Relaxed point defects in SbAsCu2Li4S8 (Cm)

Each is one defect in a periodic cell, named by the atoms that it adds and removes. Nearby atoms may have rearranged, and its site needn't be the most stable one. Unless it was free, the lattice is the bulk crystal's, which may come from another functional.

One S vacancy (As3Cu6Li12S23Sb3, charge +2, atomic moments summing to 1.6 μB), loosely relaxed in r2SCAN:
47
Lattice="-0.0839 7.2869 6.2166 -6.9033 3.6434 -6.1629 -7.0712 -3.6434 6.2703" pbc="T T T"
Li -9.196 3.577 -3.186
As -7.111 7.17 -2.661
S -4.701 3.621 -1.699
S -8.214 5.485 -1.68
S -8.21 1.801 -1.597
Cu -6.869 3.655 -1.35
Li -12.258 1.994 -0.335
Li -5.733 1.724 -0.028
Li -5.976 5.767 0.112
S -6.82 3.73 1.214
S -3.556 1.857 1.299
S -10.537 5.399 1.313
S -3.606 5.576 1.255
S -10.527 1.721 1.371
S -7.033 0.009 1.458
S -7.02 7.674 1.505
Cu -4.731 0.036 1.932
Sb -12.042 -0.028 2.136
Cu -11.598 3.567 2.05
Cu -4.707 7.365 2.064
Sb -4.696 3.715 2.271
Li -8.839 3.508 2.66
As -7.199 0.01 3.633
As -7.24 7.36 3.666
S -5.134 0.128 4.303
S -12.128 3.359 4.318
S -1.258 5.313 4.292
S -5.188 7.349 4.373
S -8.195 -1.794 4.49
S -8.303 1.731 4.526
S -8.282 5.572 4.466
S -4.829 3.694 4.595
S -11.781 7.281 4.607
Cu -7.086 3.628 4.889
Li -11.972 5.202 5.718
Li -2.389 3.717 5.957
Li -9.385 -0.037 6.061
Li -5.773 5.625 6.067
Li -5.938 1.569 6.217
Li -9.274 7.285 6.257
S -6.884 3.612 7.37
S -3.598 5.522 7.523
S -7.105 -0.321 7.616
S -10.571 5.489 7.625
Sb -4.748 3.628 8.407
Li -8.97 3.896 8.754
Cu -7.138 3.542 10.692

One S vacancy (As3Cu6Li12S23Sb3), loosely relaxed in r2SCAN:
47
Lattice="-0.0839 7.2869 6.2166 -6.9033 3.6434 -6.1629 -7.0712 -3.6434 6.2703" pbc="T T T"
S -6.685 3.567 -5.019
Li -8.752 3.639 -3.56
As -7.166 7.318 -2.56
S -8.155 1.737 -1.74
S -8.226 5.543 -1.736
S -4.722 3.647 -1.642
Cu -6.985 3.69 -1.337
Li -5.81 1.676 -0.211
Li -5.622 5.646 -0.09
S -6.797 3.669 1.109
S -3.467 1.805 1.24
S -10.589 1.889 1.272
S -10.653 5.469 1.273
S -3.51 5.469 1.281
S -6.986 7.305 1.41
S -6.966 0.023 1.518
Cu -4.703 0.015 1.499
Cu -4.573 7.284 2.019
Cu -11.673 3.663 2.077
Sb -4.678 3.621 2.197
Sb -11.619 0.007 2.302
Li -8.749 3.213 2.599
As -7.181 7.265 3.573
As -6.794 0.016 3.742
S -5.149 7.236 4.334
S -12.181 3.667 4.397
S -1.342 5.422 4.443
S -8.29 5.519 4.397
S -8.186 1.678 4.506
S -4.842 3.419 4.524
S -8.099 -1.702 4.553
S -11.789 7.436 4.624
Cu -7.098 3.65 4.8
Li -9.404 -0.023 5.95
Li -5.793 5.55 6.002
Li -9.29 7.252 6.044
Li -2.374 3.64 6.051
Li -12.628 5.322 6.165
Li -6.097 -1.696 6.305
Li -6.16 1.732 6.329
S -6.93 3.758 7.379
S -3.567 5.483 7.496
S -10.53 5.451 7.567
S -7.224 0 7.692
Sb -4.805 3.683 8.448
Li -8.835 3.958 8.965
Cu -7.133 3.577 11.146

One S vacancy (As3Cu6Li12S23Sb3, charge +1, atomic moments summing to 0.8 μB), loosely relaxed in r2SCAN:
47
Lattice="-0.0839 7.2869 6.2166 -6.9033 3.6434 -6.1629 -7.0712 -3.6434 6.2703" pbc="T T T"
S -6.68 3.547 -5.003
Li -8.697 3.686 -3.526
As -7.184 7.314 -2.543
S -8.133 1.71 -1.767
S -4.699 3.705 -1.663
S -8.215 5.527 -1.709
Cu -6.966 3.646 -1.315
Li -5.491 1.71 -0.41
Li -5.64 5.638 -0.142
Li -9.175 7.223 -0.041
S -6.824 3.502 1.074
S -3.488 1.742 1.244
S -10.762 5.53 1.249
S -10.599 1.91 1.258
S -3.555 5.405 1.272
S -6.959 7.26 1.377
Cu -4.801 -0.009 1.558
S -6.933 0.066 1.755
Cu -4.564 7.287 1.923
Cu -11.627 3.681 2.131
Sb -4.729 3.572 2.187
Sb -11.602 0.002 2.278
Li -8.728 3.106 2.611
As -7.177 7.243 3.544
As -6.825 0.039 4.022
S -5.107 7.221 4.245
S -8.308 5.511 4.317
S -12.191 3.703 4.395
S -4.867 3.26 4.504
S -1.365 5.416 4.456
S -8.193 -1.692 4.6
S -8.245 1.718 4.607
S -11.866 7.516 4.619
Cu -7.106 3.694 4.893
Li -5.242 5.368 5.705
Li -9.533 7.224 5.766
Li -9.438 0.004 6.014
Li -12.646 5.344 6.14
Li -6.121 -1.67 6.389
Li -6.264 1.807 6.463
S -6.944 4.006 7.339
S -10.501 5.458 7.518
S -3.535 5.536 7.514
S -7.283 0.029 7.713
Sb -4.853 3.757 8.453
Li -8.849 3.964 8.959
Cu -7.197 3.61 11.198

One S vacancy (As3Cu6Li12S23Sb3, charge +1, atomic moments summing to 0.7 μB), loosely relaxed in HSE06:
47
Lattice="-0.0839 7.2869 6.2166 -6.9033 3.6434 -6.1629 -7.0712 -3.6434 6.2703" pbc="T T T"
As -7.11 7.162 -2.649
S -4.693 3.542 -1.749
S -8.217 5.487 -1.717
S -8.212 1.804 -1.643
Cu -6.845 3.663 -1.386
Li -12.228 2.002 -0.313
Li -9.162 0.019 0.049
Li -5.8 1.704 0.054
Li -5.955 5.755 0.151
S -6.811 3.718 1.243
S -3.615 5.513 1.213
S -3.577 1.865 1.298
S -10.549 5.444 1.335
S -10.506 1.702 1.385
S -7.06 -0.016 1.485
S -7.057 7.644 1.486
Cu -4.732 0.013 1.943
Cu -4.649 7.363 2.015
Sb -12.017 -0.057 2.076
Cu -11.564 3.574 2.065
Sb -4.683 3.708 2.259
Li -8.816 3.474 2.669
Li -2.316 -0.062 2.969
As -7.206 0.007 3.646
As -7.209 7.404 3.632
S -5.161 0.132 4.34
S -1.256 5.275 4.308
S -12.156 3.312 4.362
S -5.178 7.491 4.374
S -8.22 -1.76 4.486
S -8.296 1.715 4.52
S -8.226 5.644 4.48
S -4.779 3.712 4.569
S -11.749 7.281 4.594
Cu -7.051 3.647 4.874
Li -11.969 5.19 5.716
Li -2.372 3.673 5.997
Li -5.736 5.657 6.035
Li -9.379 -0.041 6.098
Li -5.929 1.585 6.241
S -6.863 3.638 7.396
S -3.608 5.485 7.526
S -7.121 -0.29 7.637
S -10.53 5.537 7.582
Sb -4.751 3.638 8.417
Li -8.983 3.898 8.748
Cu -7.128 3.555 10.697

One S vacancy (As3Cu6Li12S23Sb3), relaxed in HSE06:
47
Lattice="-0.0839 7.2869 6.2166 -6.9033 3.6434 -6.1629 -7.0712 -3.6434 6.2703" pbc="T T T"
Li -9.202 3.61 -3.142
As -7.143 7.23 -2.635
S -8.213 1.746 -1.657
S -4.647 3.654 -1.668
S -8.213 5.538 -1.707
Cu -6.919 3.653 -1.334
Li -5.49 1.765 -0.218
Li -12.268 1.982 -0.249
Li -5.643 5.606 -0.121
S -6.77 3.732 1.207
S -3.507 1.86 1.34
S -10.578 5.465 1.324
S -3.536 5.5 1.28
S -10.49 1.747 1.378
S -7.037 0.052 1.469
S -7.057 7.525 1.475
Cu -4.715 0.034 1.938
Cu -4.696 7.335 1.972
Cu -11.612 3.581 2.052
Sb -11.948 -0.016 2.231
Sb -4.674 3.691 2.261
Li -8.813 3.42 2.62
As -7.201 -0.006 3.622
As -7.246 7.327 3.627
S -1.33 5.336 4.32
S -5.167 0.08 4.354
S -12.189 3.564 4.368
S -8.331 5.581 4.422
S -5.225 7.275 4.365
S -8.249 -1.753 4.456
S -8.276 1.703 4.505
S -4.8 3.644 4.568
S -11.788 7.275 4.612
Cu -7.075 3.675 4.866
Li -9.511 0.002 5.975
Li -12.305 5.27 5.954
Li -2.317 3.639 6.06
Li -5.762 5.624 6.087
Li -5.913 1.618 6.182
Li -9.29 7.276 6.255
S -6.893 3.651 7.404
S -3.625 5.473 7.544
S -7.142 -0.229 7.65
S -10.566 5.517 7.597
Sb -4.782 3.64 8.439
Li -9.058 3.809 8.762
Cu -7.16 3.576 10.691

One S vacancy (As3Cu6Li12S23Sb3, charge +2), loosely relaxed in HSE06:
47
Lattice="-0.0839 7.2869 6.2166 -6.9033 3.6434 -6.1629 -7.0712 -3.6434 6.2703" pbc="T T T"
As -7.115 7.202 -2.553
S -5 2.989 -2.002
S -8.506 1.987 -1.711
S -8.259 5.597 -1.564
Cu -7.056 3.679 -1.231
Li -11.684 1.967 -0.613
Li -9.17 0.125 -0.009
Li -6.279 5.802 0.194
Li -6.081 1.628 0.385
S -3.725 5.485 1.168
S -3.729 1.83 1.296
S -6.954 3.705 1.268
S -10.556 1.595 1.424
S -10.535 5.319 1.427
S -7.09 7.833 1.496
Cu -4.822 7.386 1.648
Sb -12.128 -0.217 1.728
S -7.175 -0.169 1.656
Cu -4.746 -0.078 2.061
Cu -11.529 3.457 2.237
Sb -4.791 3.737 2.239
Li -8.753 2.722 2.526
Li -2.233 0.492 2.877
As -7.353 7.732 3.627
As -7.217 -0.024 3.841
S -1.302 5.317 4.236
S -5.208 8.233 4.319
S -5.155 0.266 4.396
S -12.189 3.166 4.476
S -4.799 3.881 4.549
S -11.783 7.178 4.514
S -8.207 -1.792 4.626
S -8.38 1.644 4.646
S -7.909 5.918 4.635
Li -10.872 5.051 5.017
Cu -6.821 3.176 5.135
Li -2.499 3.834 5.802
Li -5.927 5.512 6.142
Li -9.232 0.007 6.475
Li -5.899 1.258 6.599
S -10.547 5.456 7.35
S -6.911 3.425 7.445
S -3.713 5.465 7.406
S -7.134 -0.508 7.758
Sb -4.734 3.578 8.337
Li -8.516 4.966 8.481
Cu -7.16 3.536 10.689
